Relaxed structures from a DFT study of these cases:
- an O vacancy with added H and F near the interface of amorphous SiO2 on amorphous InGaZnO4 (model 2)
- an O vacancy near the interface of amorphous SiO2 on amorphous InGaZnO4 (model 2)

They can include metastable forms and reference structures, such as a clean host or a free molecule. Learned potentials proposed many of the starting structures, and made any amorphous part.

A periodic cell (FGa20HIn20O149Si35Zn20), relaxed in r2SCAN:
246
Lattice="11 0 0 0 11 0 0 0 26.7144" pbc="T T T"
In 0.073 9.039 0.046
O 7.009 1.468 0.115
In 8.621 6.135 0.108
Zn 9.065 1.092 0.19
O 3.515 9.02 0.152
F 7.15 3.947 0.263
Zn 10.682 3.535 0.633
O 6.722 7.006 0.742
O 6.859 9.607 0.943
O 9.797 10.501 1
Ga 2.604 10.507 1.11
Zn 2.67 7.519 1.244
O 9.762 7.718 1.218
Zn 6.133 0.371 1.476
O 9.468 2.38 1.703
Zn 2.233 2.53 1.663
O 3.959 6.15 1.683
O 4.277 0.028 1.808
H 4.399 3.614 1.834
O 1.452 9.176 1.798
O 1.04 4.038 2.055
O 8.995 5.271 2.054
O 1.657 0.827 2.17
In 8.535 9.189 2.273
Zn 10.562 0.723 2.444
Zn 10.695 6.5 2.417
O 3.816 3.335 2.562
In 5.712 6.694 2.582
In 7.965 3.369 2.741
O 1.493 6.838 2.902
O 6.573 1.814 3.15
In 2.843 5.262 3.252
O 7.484 7.629 3.45
Ga 4.518 10.214 3.475
O 8.916 10.803 3.534
O 6.712 5.018 3.603
Ga 1.6 8.581 3.636
O 3.503 8.717 3.7
O 6.331 10.155 3.748
Ga 8.454 5.973 3.839
In 0.096 3.636 3.905
Zn 4.843 2.281 4.015
O 0.126 1.624 4.202
Zn 1.877 0.791 4.299
O 9.119 4.071 4.431
O 4.438 6.275 4.409
O 10.062 6.707 4.391
O 3.835 0.618 4.479
Ga 7.341 0.597 4.464
O 0.886 10.006 4.617
O 1.654 4.622 5.032
Zn 6.869 8.645 5.126
Zn 10.066 0.095 5.153
Ga 5.708 5.123 5.309
O 4.493 3.631 5.374
Ga 3.693 7.71 5.476
O 1.769 7.772 5.539
O 8.609 1.37 5.622
O 5.011 9.01 5.962
Ga 2.783 3.572 6.147
O 6.644 6.718 6.096
O 8.28 9.581 6.102
O 6.155 0.975 6.184
In 0.205 6.344 6.16
O 2.34 1.762 6.273
O 6.966 4.194 6.42
In 4.282 0.063 6.521
In 9.032 3.251 6.46
Ga 1.064 9.467 6.472
O 10.957 10.966 6.931
O 3.981 6.653 7.03
O 9.505 5.298 7.149
Zn 7.868 0.375 7.288
Zn 6.185 2.637 7.337
Ga 7.688 5.778 7.331
O 2.667 9.87 7.266
Ga 0.876 1.466 7.435
O 10.915 3.032 7.415
O 10.843 8.298 7.445
Zn 5.563 7.742 7.496
Ga 9.02 8.825 7.584
O 2.879 4.087 7.886
O 8.056 2.246 8.143
O 1.072 6.067 8.204
Ga 2.976 5.934 8.368
O 8.152 7.399 8.359
O 4.425 0.607 8.585
Zn 0.017 4.481 8.729
O 8.363 10.12 8.789
Zn 3.348 2.472 8.878
O 5.417 3.025 9.047
O 1.667 1.411 9.097
O 7.172 5.222 9.079
O 5.404 8.733 9.059
Ga 0.661 7.799 9.238
In 3.524 9.704 9.179
O 2.575 7.732 9.553
Ga 8.596 2.681 9.839
O 4.159 5.732 9.823
Ga 8.697 6.16 9.812
Ga 5.643 4.622 9.944
O 0.509 9.561 10.033
Zn 9.836 10.554 10.016
O 9.965 1.491 10.163
O 9.475 4.369 10.171
O 10.309 7.059 10.228
In 7.026 8.934 10.305
In 5.245 1.303 10.469
Ga 0.694 1.98 10.528
O 1.03 3.81 10.82
O 3.662 2.623 10.855
O 7.357 2.136 11.123
Ga 3.697 7.079 11.13
O 3.503 10.6 11.067
O 7.875 7.109 11.185
O 6.099 10.599 11.351
O 8.739 9.732 11.525
Ga 2.728 3.918 11.654
In 1.572 10.112 11.744
O 5.891 4.723 11.777
Zn 10.563 4.664 11.921
O 5.3 7.85 11.878
O 0.907 1.096 12.111
O 2.973 5.686 12.238
In 9.66 7.938 12.243
O 2.709 8.271 12.28
In 7.661 0.392 12.444
Zn 6.924 3.374 12.686
O 10.778 6.295 12.85
In 6.69 6.403 12.778
In 4.41 9.64 12.768
Zn 1.468 7.035 13.155
O 0.302 9.063 13.305
O 2.599 3.411 13.428
O 6.197 1.815 13.502
O 8.087 4.73 13.534
O 10.351 3.461 13.621
O 8.167 7.583 13.836
O 2.443 10.494 13.807
O 9.005 0.752 13.866
In 0.964 2.097 13.9
O 5.595 10.459 14.234
In 3.483 5.069 14.253
O 5.295 6.205 14.428
Si 1.139 9.851 14.487
Si 9.182 4.099 14.58
Si 5.625 0.98 14.779
O 0.177 0.064 15.022
O 2.174 6.489 15.059
Si 9.534 0.001 15.16
O 4.173 1.542 15.252
O 8.947 9.523 15.338
O 8.304 3.043 15.45
Si 8.173 8.12 15.359
O 4.032 8.222 15.621
O 1.651 2.471 15.749
O 9.862 5.027 15.75
Si 5.31 7.228 15.72
O 6.613 8.138 15.822
O 1.441 8.903 15.756
Si 2.522 7.747 16.034
O 6.611 1.155 16.073
Si 3.176 2.417 16.151
O 3.882 3.993 16.172
O 9.205 0.806 16.516
Si 7.995 1.872 16.513
O 8.905 7.267 16.504
O 5.111 6.223 16.977
Si 9.401 5.85 17.069
Si 4.655 4.749 17.442
O 2.537 7.458 17.611
O 3.186 1.96 17.691
O 5.912 3.884 17.889
O 8.211 5.101 17.873
O 7.99 2.45 18.025
O 10.548 6.15 18.172
O 0.748 0.809 18.403
Si 7.406 3.864 18.518
O 3.648 4.846 18.676
Si 2.027 1.784 18.795
Si 2.556 7.918 19.159
O 9.844 9.794 19.241
O 1.42 3.205 19.27
O 2.961 9.467 19.362
Si 10.844 0.066 19.541
Si 10.85 6.556 19.716
O 1.108 7.56 19.757
O 2.88 1.075 19.985
O 3.62 7.074 20.016
O 7.397 3.952 20.132
Si 3.808 5.487 20.162
O 9.925 1.154 20.34
O 9.68 7.437 20.438
O 0.151 5.17 20.524
Si 2.541 10.576 20.478
Si 9.284 9.004 20.592
O 0.944 10.493 20.597
Si 1.283 4.011 20.667
O 5.283 5.334 20.741
O 7.694 9.061 20.967
O 2.683 4.749 21.052
Si 6.489 4.484 21.366
Si 9.386 0.61 21.778
O 0.997 2.878 21.787
O 9.815 9.999 21.823
O 7.76 0.559 21.875
O 3.184 10.35 21.914
O 5.798 3.235 22.131
Si 7.245 10.03 22.221
O 5.66 9.86 22.345
O 7.308 5.416 22.373
O 10.028 1.539 22.931
Si 4.358 10.562 22.976
O 4.752 1.101 23.249
Si 0.46 2.272 23.174
O 9.653 5.024 23.41
O 8.771 7.423 23.391
Si 5.229 2.604 23.477
Si 8.277 5.881 23.582
O 7.874 9.786 23.706
O 1.376 1.205 24.004
O 3.927 3.373 24.111
O 0.487 3.482 24.231
O 0.992 6.013 24.238
Si 8.877 8.704 24.381
O 3.844 9.928 24.358
Si 10.822 4.914 24.497
O 6.418 2.731 24.603
O 3.286 7.35 24.788
O 10.335 9.157 24.83
O 7.669 5.649 25.036
Si 2.099 6.397 25.355
Si 4.014 8.69 25.375
O 5.611 8.443 25.458
Si 1.22 1.254 25.633
Si 3.442 3.53 25.64
O 8.16 8.276 25.81
O 2.78 4.971 25.88
O 10.305 4.952 26.055
O 10.811 1.823 26.19
O 2.397 2.365 26.205
Si 6.324 2.787 26.2
O 1.579 10.813 26.26
O 4.779 3.194 26.583
O 1.339 7.166 26.551
Si 6.734 8.387 26.588

A periodic cell (FGa20HIn20O149Si35Zn20), relaxed in r2SCAN:
246
Lattice="11 0 0 0 11 0 0 0 26.7144" pbc="T T T"
Zn 9.474 0.966 0.134
In 8.611 6.114 0.115
In 0.096 8.966 0.062
O 3.498 9.054 0.133
F 7.282 3.61 0.179
Zn 10.659 3.554 0.647
O 6.725 7.011 0.768
O 6.899 9.642 0.921
O 9.866 10.393 1.046
Ga 2.58 10.529 1.143
Zn 2.698 7.545 1.248
O 9.774 7.641 1.233
O 9.42 2.28 1.603
O 3.98 6.204 1.666
Zn 6.147 0.281 1.782
Zn 2.284 2.563 1.761
O 1.469 9.158 1.815
O 4.239 10.959 1.891
O 8.959 5.189 2.026
O 0.941 4.061 2.055
O 1.6 0.848 2.158
In 8.557 9.126 2.303
Zn 10.738 6.381 2.389
Zn 10.546 0.709 2.534
In 5.727 6.623 2.602
O 3.611 3.322 2.845
In 7.99 3.294 2.76
O 1.516 6.796 2.901
O 6.56 1.774 3.18
In 2.889 5.224 3.208
O 7.499 7.585 3.467
O 8.901 10.784 3.535
O 6.741 4.976 3.635
Ga 4.468 10.15 3.561
Ga 1.579 8.532 3.652
O 3.48 8.642 3.735
O 6.312 10.141 3.726
Ga 8.479 5.912 3.831
Zn 4.756 2.319 3.99
In 0.161 3.631 3.966
Zn 1.881 0.789 4.31
O 0.125 1.615 4.257
O 9.155 4.011 4.422
O 4.45 6.209 4.433
O 10.099 6.625 4.365
O 3.824 0.58 4.535
Ga 7.318 0.567 4.534
O 0.878 9.978 4.621
O 1.651 4.651 5.121
Zn 6.881 8.596 5.14
Zn 10.049 0.04 5.185
Ga 5.735 5.086 5.334
Ga 3.69 7.658 5.479
O 8.62 1.339 5.65
O 4.594 3.554 5.575
O 1.759 7.746 5.558
O 5.013 8.983 5.939
O 6.638 6.7 6.127
O 8.306 9.55 6.08
O 6.18 0.915 6.214
Ga 2.811 3.578 6.18
In 0.233 6.308 6.164
O 2.338 1.773 6.295
O 7.039 4.19 6.422
In 4.289 0.042 6.55
In 9.046 3.228 6.473
Ga 1.073 9.447 6.481
O 10.971 10.946 6.949
O 9.537 5.291 7.141
O 3.971 6.643 7.051
Zn 7.868 0.385 7.336
Zn 6.139 2.661 7.283
Ga 7.721 5.773 7.338
O 2.676 9.846 7.28
Ga 0.883 1.453 7.448
O 10.901 3.005 7.463
Zn 5.556 7.727 7.504
O 10.85 8.286 7.455
Ga 9.031 8.816 7.582
O 2.838 4.082 7.933
O 8.035 2.246 8.154
O 1.073 6.069 8.229
Ga 2.973 5.927 8.394
O 8.173 7.389 8.364
O 4.421 0.602 8.6
Zn 0.046 4.468 8.749
O 8.368 10.108 8.788
Zn 3.341 2.461 8.893
O 5.412 3.031 9.027
O 1.665 1.389 9.117
O 7.188 5.214 9.084
O 5.412 8.745 9.051
Ga 0.661 7.793 9.246
In 3.522 9.697 9.197
O 2.577 7.728 9.575
Ga 8.595 2.687 9.837
O 4.179 5.742 9.829
Ga 8.706 6.155 9.822
Ga 5.651 4.618 9.939
O 0.509 9.555 10.042
Zn 9.838 10.548 10.018
O 9.952 1.484 10.181
O 9.483 4.366 10.181
O 10.316 7.056 10.247
In 7.022 8.932 10.313
In 5.272 1.314 10.458
Ga 0.683 1.969 10.536
O 1.032 3.799 10.825
O 3.683 2.619 10.866
O 7.354 2.142 11.125
Ga 3.701 7.077 11.14
O 3.502 10.592 11.081
O 7.877 7.109 11.187
O 6.104 10.605 11.353
O 8.738 9.731 11.528
Ga 2.732 3.904 11.656
O 5.896 4.721 11.776
In 1.572 10.107 11.751
Zn 10.566 4.661 11.927
O 5.305 7.855 11.879
O 0.905 1.091 12.12
O 2.974 5.675 12.236
In 9.663 7.938 12.246
O 2.713 8.263 12.3
In 7.67 0.396 12.442
Zn 6.924 3.375 12.691
In 6.693 6.402 12.775
In 4.412 9.643 12.776
O 10.774 6.29 12.862
Zn 1.468 7.023 13.15
O 0.295 9.069 13.304
O 2.601 3.401 13.432
O 6.207 1.814 13.51
O 8.09 4.732 13.534
O 10.357 3.462 13.63
O 8.165 7.587 13.835
O 2.44 10.493 13.817
O 9.011 0.766 13.867
In 0.966 2.091 13.908
In 3.489 5.06 14.248
O 5.6 10.457 14.243
O 5.295 6.202 14.424
Si 1.135 9.848 14.489
Si 9.186 4.104 14.582
Si 5.632 0.979 14.784
O 0.176 0.06 15.032
O 2.174 6.475 15.05
Si 9.533 0.01 15.162
O 4.179 1.541 15.256
O 8.931 9.538 15.335
Si 8.167 8.13 15.354
O 8.306 3.052 15.456
O 4.027 8.216 15.615
O 9.863 5.038 15.749
Si 5.309 7.227 15.713
O 1.655 2.462 15.758
O 6.608 8.141 15.819
O 1.433 8.89 15.751
Si 2.517 7.735 16.019
O 6.616 1.159 16.081
Si 3.182 2.41 16.157
O 3.883 3.989 16.174
O 9.209 0.815 16.521
Si 7.999 1.88 16.517
O 8.909 7.285 16.499
O 5.119 6.221 16.971
Si 9.392 5.864 17.061
Si 4.654 4.752 17.438
O 2.526 7.436 17.594
O 3.197 1.949 17.698
O 8.189 5.118 17.848
O 5.902 3.88 17.901
O 7.994 2.463 18.029
O 10.526 6.156 18.18
O 0.742 0.83 18.412
Si 7.404 3.879 18.51
O 3.643 4.87 18.667
Si 2.034 1.792 18.799
Si 2.538 7.931 19.128
O 1.444 3.228 19.251
O 2.936 9.486 19.3
O 9.825 9.819 19.255
Si 10.838 0.083 19.545
Si 10.842 6.574 19.716
O 1.091 7.588 19.735
O 2.871 1.072 20
O 3.6 7.107 20.005
O 7.411 3.991 20.124
Si 3.811 5.524 20.145
O 9.937 1.169 20.367
O 0.168 5.191 20.521
O 9.677 7.455 20.452
Si 2.529 10.56 20.454
Si 1.303 4.033 20.648
Si 9.287 9.024 20.609
O 0.935 10.484 20.589
O 5.299 5.402 20.699
O 2.702 4.771 21.046
O 7.699 9.09 20.993
Si 6.476 4.52 21.335
O 1.019 2.882 21.747
Si 9.425 0.626 21.814
O 9.827 10.007 21.849
O 7.8 0.59 21.936
O 3.175 10.251 21.878
O 5.736 3.266 22.046
Si 7.262 10.063 22.245
O 5.674 9.939 22.349
O 7.266 5.413 22.397
Si 4.326 10.586 22.932
O 10.091 1.549 22.96
O 4.594 1.163 23.114
Si 0.519 2.309 23.16
Si 5.117 2.643 23.369
O 9.607 4.986 23.42
O 8.751 7.394 23.434
Si 8.24 5.852 23.612
O 7.862 9.777 23.738
O 1.474 1.26 23.967
O 3.87 3.462 24.033
O 0.566 3.561 24.169
O 0.9 6.126 24.202
Si 8.868 8.687 24.407
O 3.896 10.006 24.366
O 6.318 2.66 24.505
Si 10.812 4.942 24.475
O 3.236 7.446 24.721
O 10.316 9.168 24.857
O 7.621 5.595 25.062
Si 2.046 6.493 25.286
Si 4.006 8.739 25.366
O 5.601 8.454 25.479
Si 1.349 1.3 25.599
Si 3.402 3.656 25.574
O 2.695 5.064 25.791
O 8.15 8.246 25.826
H 6.324 0.594 26.017
O 10.306 4.959 26.035
O 10.931 1.913 26.098
Si 6.157 2.832 26.082
O 2.485 2.416 26.171
O 1.625 10.86 26.249
O 4.766 3.5 26.485
O 1.341 7.211 26.54
Si 6.727 8.385 26.613
O 6.418 1.295 26.678

A periodic cell (FGa20HIn20O149Si35Zn20, charge +2), relaxed in r2SCAN:
246
Lattice="11 0 0 0 11 0 0 0 26.7144" pbc="T T T"
F 7.262 4.291 0.041
In 0.028 9.254 0.123
O 3.447 9.062 0.154
Zn 9.261 1.378 0.381
In 8.74 6.375 0.445
Zn 10.824 3.793 0.729
H 4.238 5.704 0.842
O 6.649 6.914 0.802
O 7.476 1.816 0.889
O 6.788 9.579 0.852
Ga 2.68 10.628 1.149
O 9.843 10.672 1.073
Zn 6.175 0.552 1.174
Zn 2.526 7.622 1.185
O 9.749 7.962 1.436
O 3.978 6.282 1.583
O 4.427 0.085 1.746
Zn 2.497 2.65 1.756
O 1.479 9.322 1.843
O 9.868 2.607 2.032
O 1.184 4.185 2.108
O 1.809 0.959 2.23
O 9.139 5.314 2.161
In 8.386 9.415 2.365
Zn 10.731 0.743 2.558
In 7.926 3.191 2.613
Zn 10.723 6.776 2.649
O 3.848 3.522 2.725
In 5.772 6.696 2.719
O 1.608 6.929 2.87
In 2.801 5.223 3.302
Ga 4.7 10.292 3.427
O 7.548 7.614 3.465
O 6.6 1.979 3.599
O 6.756 5.003 3.602
O 3.679 8.761 3.615
O 9.006 10.938 3.593
Ga 1.778 8.674 3.652
O 6.506 10.163 3.744
In 0.017 3.564 3.765
Ga 8.499 5.851 3.92
Zn 4.782 2.433 4.012
O 0.256 1.631 4.34
O 4.446 6.269 4.348
Zn 2.016 0.851 4.385
O 9.116 4.024 4.446
O 3.972 0.613 4.503
O 10.079 6.68 4.492
Ga 7.395 0.654 4.629
O 1.026 10.041 4.647
O 1.549 4.624 5.069
Zn 10.14 0.083 5.218
Zn 6.971 8.624 5.162
Ga 5.735 5.078 5.331
O 4.476 3.688 5.522
Ga 3.773 7.715 5.476
O 1.861 7.759 5.492
O 8.726 1.337 5.78
O 5.107 8.979 5.939
O 6.672 6.673 6.063
O 8.424 9.53 6.053
Ga 2.733 3.612 6.192
In 0.265 6.313 6.205
O 6.277 0.883 6.319
O 2.41 1.776 6.302
O 7.017 4.167 6.415
In 4.384 0.03 6.541
In 9.104 3.255 6.499
Ga 1.15 9.458 6.485
O 4.039 6.613 6.993
O 0.05 10.934 6.969
O 9.544 5.299 7.091
O 2.78 9.807 7.24
Ga 7.735 5.754 7.314
Zn 7.979 0.404 7.423
Ga 0.926 1.463 7.443
Zn 6.245 2.628 7.358
O 10.922 8.276 7.417
O 10.986 3.04 7.455
Zn 5.622 7.701 7.497
Ga 9.09 8.798 7.572
O 2.823 4.102 7.941
O 8.096 2.292 8.197
O 1.107 6.064 8.197
O 8.199 7.372 8.314
Ga 3.022 5.961 8.37
O 4.455 0.601 8.593
Zn 0.209 4.41 8.842
O 8.431 10.075 8.787
Zn 3.384 2.466 8.871
O 5.421 3.031 9.033
O 5.458 8.737 9.021
O 1.717 1.384 9.098
O 7.217 5.208 9.056
Ga 0.697 7.8 9.238
In 3.576 9.697 9.188
O 2.612 7.719 9.519
O 4.229 5.759 9.792
Ga 8.74 6.144 9.796
Ga 8.635 2.688 9.893
Ga 5.687 4.621 9.929
O 0.541 9.559 10.011
Zn 9.852 10.536 10.067
O 9.997 1.474 10.152
O 9.515 4.369 10.183
O 10.335 7.066 10.205
In 7.033 8.907 10.328
In 5.278 1.316 10.477
Ga 0.729 1.938 10.52
O 1.049 3.791 10.766
O 3.68 2.601 10.851
O 7.371 2.122 11.141
Ga 3.734 7.052 11.129
O 3.517 10.575 11.065
O 7.896 7.083 11.16
O 6.106 10.592 11.313
O 8.732 9.71 11.533
Ga 2.741 3.888 11.647
In 1.59 10.088 11.732
O 5.915 4.707 11.754
O 5.333 7.851 11.846
Zn 10.568 4.639 11.932
O 0.93 1.072 12.103
O 2.997 5.653 12.206
In 9.665 7.917 12.244
O 2.728 8.233 12.255
In 7.612 0.354 12.483
Zn 6.923 3.36 12.704
O 10.797 6.279 12.828
In 6.705 6.381 12.764
In 4.401 9.607 12.773
Zn 1.48 7.021 13.153
O 0.314 9.042 13.264
O 2.558 3.396 13.411
O 6.124 1.819 13.483
O 8.092 4.728 13.511
O 10.349 3.458 13.605
O 9.012 0.746 13.83
O 8.167 7.564 13.812
O 2.458 10.449 13.786
In 0.934 2.073 13.892
In 3.464 5.042 14.243
O 5.632 10.445 14.179
O 5.272 6.193 14.379
Si 1.14 9.827 14.46
Si 9.176 4.091 14.568
Si 5.594 0.959 14.763
O 0.176 0.045 14.975
O 2.172 6.473 15.055
Si 9.534 10.982 15.124
O 4.136 1.459 15.285
Si 8.161 8.106 15.335
O 8.935 9.509 15.291
O 8.284 3.013 15.39
O 4.022 8.214 15.581
O 1.616 2.419 15.738
Si 5.291 7.207 15.679
O 1.418 8.882 15.727
O 9.837 5.006 15.756
O 6.597 8.112 15.784
O 6.608 1.118 16.03
Si 2.515 7.745 16.019
O 3.851 3.938 16.118
Si 3.136 2.366 16.154
O 9.209 0.789 16.477
Si 7.989 1.841 16.456
O 8.895 7.263 16.482
O 5.072 6.186 16.92
Si 9.342 5.837 17.062
Si 4.589 4.722 17.39
O 2.529 7.517 17.603
O 3.112 1.968 17.713
O 8.108 5.09 17.803
O 5.821 3.839 17.872
O 7.96 2.428 17.957
O 10.439 6.13 18.216
Si 7.34 3.825 18.436
O 0.67 0.817 18.453
O 3.508 4.868 18.561
Si 1.952 1.798 18.819
Si 2.498 7.957 19.154
O 1.319 3.211 19.291
O 9.759 9.837 19.327
O 2.923 9.492 19.424
Si 10.787 0.087 19.61
Si 10.78 6.587 19.733
O 1.032 7.6 19.71
O 2.801 1.103 20.026
Si 3.709 5.483 20.049
O 3.538 7.073 20.002
O 7.353 3.849 20.052
O 9.905 1.166 20.468
O 5.215 5.273 20.508
O 9.632 7.465 20.503
Si 2.483 10.601 20.527
O 0.1 5.221 20.573
O 0.889 10.485 20.648
Si 1.216 4.042 20.672
Si 9.235 9.029 20.67
O 2.643 4.748 21.008
O 7.648 9.097 21.067
Si 6.395 4.457 21.187
O 0.936 2.958 21.839
Si 9.41 0.606 21.911
O 9.783 9.979 21.94
O 3.108 10.412 21.988
O 7.787 0.588 22.063
O 5.726 3.306 22.103
O 7.22 5.522 22.067
Si 7.202 10.074 22.307
O 5.609 10.012 22.356
Si 4.306 10.682 23.005
O 10.084 1.515 23.067
Si 0.432 2.401 23.249
O 4.633 1.233 23.299
Si 5.079 2.744 23.447
Si 7.922 5.864 23.443
O 8.584 7.326 23.482
O 9.172 4.876 23.67
O 7.728 9.698 23.819
O 3.766 3.595 23.969
O 1.468 1.492 24.119
O 0.31 3.683 24.227
O 0.502 6.285 24.208
Si 8.758 8.629 24.447
O 3.918 10.044 24.43
Si 10.514 5.025 24.54
O 6.2 2.974 24.645
O 6.833 5.58 24.669
O 2.958 7.576 24.68
O 10.184 9.104 24.939
Si 1.72 6.667 25.219
Si 3.898 8.741 25.358
Si 3.333 3.963 25.482
Si 6.242 4.33 25.514
O 5.443 8.227 25.502
Si 1.394 1.532 25.744
O 2.345 5.21 25.675
O 8.037 8.023 25.839
O 10.078 5.096 26.131
O 2.628 2.652 26.245
O 4.755 4.466 26.193
O 1.697 0.055 26.314
O 0.006 2.107 26.354
O 1.114 7.374 26.537
Si 6.598 8.287 26.609

A periodic cell (FGa20HIn20O149Si35Zn20, charge +2), relaxed in r2SCAN:
246
Lattice="11 0 0 0 11 0 0 0 26.7144" pbc="T T T"
F 7.344 4.258 0.007
O 3.491 9.048 0.148
In 0.059 9.212 0.133
Zn 9.294 1.362 0.371
In 8.732 6.355 0.437
Zn 10.851 3.802 0.725
O 6.665 6.903 0.759
O 6.802 9.569 0.826
O 7.506 1.798 0.886
Ga 2.719 10.597 1.132
O 9.882 10.662 1.069
Zn 6.208 0.52 1.165
Zn 2.613 7.551 1.193
O 9.725 7.959 1.427
Zn 2.426 2.619 1.662
O 3.905 6.224 1.709
O 4.454 0.074 1.75
O 1.516 9.308 1.821
H 4.56 3.825 1.921
O 9.902 2.615 2.022
O 1.253 4.144 2.127
O 1.856 0.935 2.25
O 9.129 5.31 2.172
In 8.369 9.393 2.348
Zn 10.755 0.721 2.544
In 7.957 3.188 2.6
O 3.962 3.439 2.579
In 5.676 6.681 2.639
Zn 10.633 6.807 2.7
O 1.49 6.953 2.913
In 2.787 5.318 3.274
O 7.477 7.587 3.425
Ga 4.695 10.271 3.427
O 6.636 1.947 3.567
O 6.702 4.973 3.559
Ga 1.753 8.677 3.634
O 9.007 10.907 3.583
O 3.643 8.778 3.681
O 6.501 10.146 3.739
In 0.013 3.564 3.765
Ga 8.419 5.853 3.913
Zn 4.863 2.34 4.101
O 0.25 1.621 4.314
Zn 2.012 0.83 4.393
O 9.098 4.017 4.44
O 4.431 6.269 4.412
O 3.976 0.6 4.509
O 9.976 6.696 4.54
Ga 7.42 0.618 4.611
O 1.003 10.033 4.643
O 1.551 4.619 5.013
Zn 6.961 8.588 5.136
Zn 10.152 0.075 5.202
Ga 5.705 5.083 5.304
O 4.404 3.696 5.389
Ga 3.755 7.721 5.502
O 1.834 7.754 5.527
O 8.731 1.32 5.769
O 6.688 6.658 6.039
O 5.117 8.972 5.957
O 8.386 9.53 6.052
Ga 2.703 3.605 6.159
In 0.225 6.33 6.207
O 6.269 0.898 6.296
O 2.388 1.772 6.277
O 6.962 4.149 6.403
In 9.09 3.243 6.483
Ga 1.139 9.441 6.484
In 4.404 10.992 6.549
O 4.045 6.634 7.028
O 0.044 10.924 6.965
O 9.523 5.274 7.119
O 2.771 9.803 7.237
Ga 7.71 5.73 7.306
Zn 7.977 0.39 7.405
Ga 0.916 1.456 7.433
Zn 6.251 2.608 7.384
O 10.986 3.041 7.422
O 10.893 8.272 7.423
Zn 5.644 7.698 7.501
Ga 9.06 8.79 7.566
O 2.854 4.1 7.897
O 8.098 2.285 8.186
O 1.093 6.049 8.187
O 8.164 7.363 8.301
Ga 3.008 5.953 8.366
O 4.45 0.591 8.588
Zn 0.15 4.416 8.821
O 8.417 10.071 8.784
Zn 3.377 2.467 8.854
O 5.414 3.015 9.044
O 5.446 8.733 9.028
O 1.711 1.389 9.084
O 7.19 5.199 9.051
Ga 0.68 7.794 9.236
In 3.562 9.685 9.187
O 2.592 7.712 9.521
O 4.194 5.734 9.805
Ga 8.713 6.142 9.786
Ga 8.624 2.679 9.89
Ga 5.665 4.611 9.934
O 0.53 9.554 10.009
O 9.996 1.473 10.133
Zn 9.843 10.535 10.057
O 9.495 4.366 10.174
O 10.311 7.061 10.191
In 7.018 8.909 10.335
In 5.243 1.301 10.49
Ga 0.726 1.944 10.51
O 3.654 2.604 10.839
O 1.035 3.797 10.755
O 7.363 2.116 11.136
Ga 3.718 7.049 11.13
O 3.511 10.578 11.06
O 7.881 7.082 11.154
O 6.094 10.588 11.324
O 8.723 9.711 11.526
Ga 2.725 3.897 11.638
In 1.581 10.092 11.727
O 5.902 4.702 11.756
O 5.319 7.846 11.847
Zn 10.559 4.641 11.921
O 0.922 1.076 12.092
O 2.978 5.66 12.212
In 9.655 7.918 12.235
O 2.717 8.24 12.251
In 7.607 0.356 12.48
Zn 6.921 3.357 12.699
O 10.789 6.283 12.814
In 6.697 6.378 12.762
In 4.39 9.604 12.777
Zn 1.47 7.024 13.153
O 0.306 9.044 13.261
O 2.557 3.395 13.401
O 6.117 1.818 13.475
O 8.092 4.729 13.497
O 10.349 3.462 13.595
O 9.014 0.756 13.818
O 8.16 7.564 13.803
O 2.45 10.455 13.779
In 0.933 2.075 13.885
In 3.457 5.041 14.24
O 5.621 10.447 14.182
O 5.27 6.188 14.377
Si 1.134 9.83 14.455
Si 9.176 4.096 14.556
Si 5.588 0.962 14.76
O 0.172 0.049 14.969
O 2.166 6.476 15.049
Si 9.529 10.989 15.113
O 4.131 1.467 15.278
Si 8.159 8.111 15.325
O 8.922 9.519 15.272
O 8.283 3.019 15.378
O 4.021 8.217 15.563
O 1.613 2.426 15.732
O 9.838 5.013 15.741
Si 5.289 7.208 15.673
O 1.417 8.886 15.722
O 6.597 8.108 15.78
O 6.605 1.127 16.023
Si 2.515 7.749 16.01
Si 3.133 2.373 16.15
O 3.846 3.946 16.116
Si 7.988 1.849 16.447
O 9.205 0.794 16.467
O 8.909 7.275 16.468
O 5.066 6.193 16.917
Si 9.348 5.846 17.048
Si 4.589 4.728 17.387
O 2.537 7.521 17.593
O 3.117 1.976 17.707
O 8.107 5.104 17.78
O 7.966 2.44 17.946
O 5.826 3.846 17.858
O 10.444 6.132 18.205
Si 7.346 3.838 18.42
O 0.682 0.826 18.453
O 3.519 4.872 18.566
Si 1.964 1.806 18.82
Si 2.507 7.965 19.143
O 1.334 3.219 19.294
O 9.778 9.843 19.323
O 2.932 9.501 19.407
Si 10.804 0.093 19.612
Si 10.79 6.593 19.722
O 1.039 7.609 19.696
O 2.819 1.111 20.021
O 7.366 3.869 20.034
O 3.546 7.084 19.995
Si 3.723 5.496 20.052
O 9.922 1.172 20.469
O 5.232 5.297 20.509
O 9.642 7.469 20.491
Si 2.504 10.607 20.519
O 0.114 5.23 20.565
O 0.91 10.494 20.648
Si 1.232 4.053 20.673
Si 9.251 9.034 20.665
O 2.657 4.761 21.01
O 7.667 9.101 21.064
Si 6.408 4.463 21.177
O 0.947 2.974 21.843
Si 9.427 0.608 21.911
O 9.804 9.981 21.934
O 3.142 10.412 21.972
O 7.804 0.59 22.061
O 5.728 3.296 22.063
O 7.243 5.505 22.073
Si 7.226 10.073 22.311
O 5.635 9.992 22.372
Si 4.33 10.676 23.003
O 10.105 1.513 23.068
Si 0.449 2.405 23.249
O 4.672 1.225 23.29
Si 5.123 2.736 23.427
Si 7.941 5.865 23.446
O 8.601 7.33 23.466
O 9.197 4.887 23.689
O 7.774 9.708 23.818
O 3.819 3.583 23.975
O 1.494 1.495 24.11
O 0.321 3.675 24.241
O 0.539 6.278 24.222
Si 8.796 8.626 24.44
O 3.917 10.049 24.425
O 6.284 2.969 24.586
Si 10.543 5.028 24.551
O 6.853 5.58 24.673
O 2.984 7.574 24.668
O 10.224 9.088 24.94
Si 1.768 6.652 25.228
Si 3.924 8.738 25.346
Si 3.401 3.957 25.493
Si 6.294 4.299 25.499
O 5.478 8.246 25.455
Si 1.429 1.524 25.733
O 2.403 5.194 25.654
O 8.069 8.022 25.824
O 10.112 5.1 26.147
O 2.663 2.643 26.25
O 4.832 4.349 26.22
O 1.743 0.057 26.31
O 0.052 2.103 26.369
O 1.166 7.351 26.554
Si 6.618 8.275 26.575
